Relaxed structures: Zn0.5625Cd0.4375Se/MgS0.375Se0.625 on Zn0.625Cd0.375Se(001)

Each layer is strained to the substrate's lattice, and an alloy is one quasirandom cell.

A superlattice of the two layers (Cd11Mg24S11Se37Zn13), relaxed in r2SCAN:
96
Lattice="8.235 0 0 0 8.235 0 0 0 35.1288" pbc="T T T"
Zn 4.081 0.028 0.541
Zn 0.036 0.061 0.586
Zn 0.035 4.037 0.648
Cd 4.064 4.102 0.594
Se 6.161 0.014 1.863
Se 2.072 0.094 1.986
Se 6.263 4.112 2.046
Se 1.959 3.999 2.178
Zn 2.042 1.975 3.572
Cd 6.169 1.995 3.604
Cd 2.044 6.23 3.587
Cd 6.188 6.25 3.58
Se 0.114 1.925 5.087
Se 3.984 1.94 5.083
Se 4.118 6.279 5.213
Se 8.231 6.279 5.233
Zn 0.032 0.031 6.645
Zn 4.074 0.033 6.647
Cd 0.046 4.057 6.642
Cd 4.066 4.068 6.647
Se 6.182 0.121 7.966
Se 2.04 0.004 8.094
Se 6.176 3.999 8.206
Se 2.054 4.121 8.339
Zn 2.034 1.99 9.581
Zn 6.202 1.983 9.575
Zn 2.032 6.253 9.587
Cd 6.204 6.25 9.572
Se 4.12 1.918 10.896
Se 0 2.027 10.995
Se 4.005 6.302 11.023
Se 0.114 6.194 11.117
Zn 0.033 4.076 12.417
Cd 4.079 4.068 12.412
Zn 0.03 0.032 12.455
Zn 4.085 0.036 12.459
Se 6.176 0.006 13.771
Se 6.285 4.121 13.84
Se 2.056 0.123 13.878
Se 1.946 3.995 13.951
Zn 2.026 2.038 15.426
Cd 2.041 6.198 15.396
Cd 6.198 6.204 15.447
Cd 6.207 2.043 15.454
Se 3.994 2.064 16.906
Se 0.127 2.045 16.982
Se 4.099 6.177 17.039
Se 0.024 6.186 17.086
Mg 0.088 0.024 18.548
Mg 4.032 0.043 18.481
Mg 0.089 4.093 18.52
Mg 4.033 4.08 18.477
Se 6.156 0.04 19.917
Se 6.163 4.084 19.904
S 2.083 0.025 19.976
S 2.078 4.099 19.963
Mg 2.122 6.178 21.297
Mg 2.068 2.064 21.369
Mg 6.119 6.177 21.368
Mg 6.175 2.065 21.46
S 0.025 2.064 22.766
S 4.099 2.065 22.772
Se 0.02 6.179 22.77
S 4.103 6.179 22.758
Mg 4.113 0.003 24.125
Mg 4.114 4.124 24.126
Mg 0.007 0.073 24.203
Mg 0.007 4.052 24.204
Se 2.086 0.027 25.676
Se 6.152 0.028 25.678
Se 2.087 4.099 25.673
Se 6.152 4.098 25.675
Mg 2.068 6.178 27.145
Mg 2.134 2.065 27.215
Mg 6.103 2.065 27.238
Mg 6.171 6.178 27.166
Se 0.015 2.073 28.655
S 4.103 2.065 28.678
Se 0.016 6.168 28.659
Se 4.106 6.177 28.682
Mg 0.063 0.005 30.148
Mg 4.064 0.071 30.118
Mg 4.061 4.053 30.127
Mg 0.059 4.119 30.189
S 2.065 0.024 31.552
Se 6.18 0.017 31.569
S 2.08 4.097 31.588
Se 6.158 4.104 31.609
Mg 2.118 6.195 32.9
Mg 2.037 2.043 32.972
Mg 6.2 2.042 33.112
Mg 6.126 6.196 33.071
S 4.079 1.955 34.327
S 0.041 2.068 34.434
S 4.065 6.287 34.373
Se 0.062 6.152 34.45
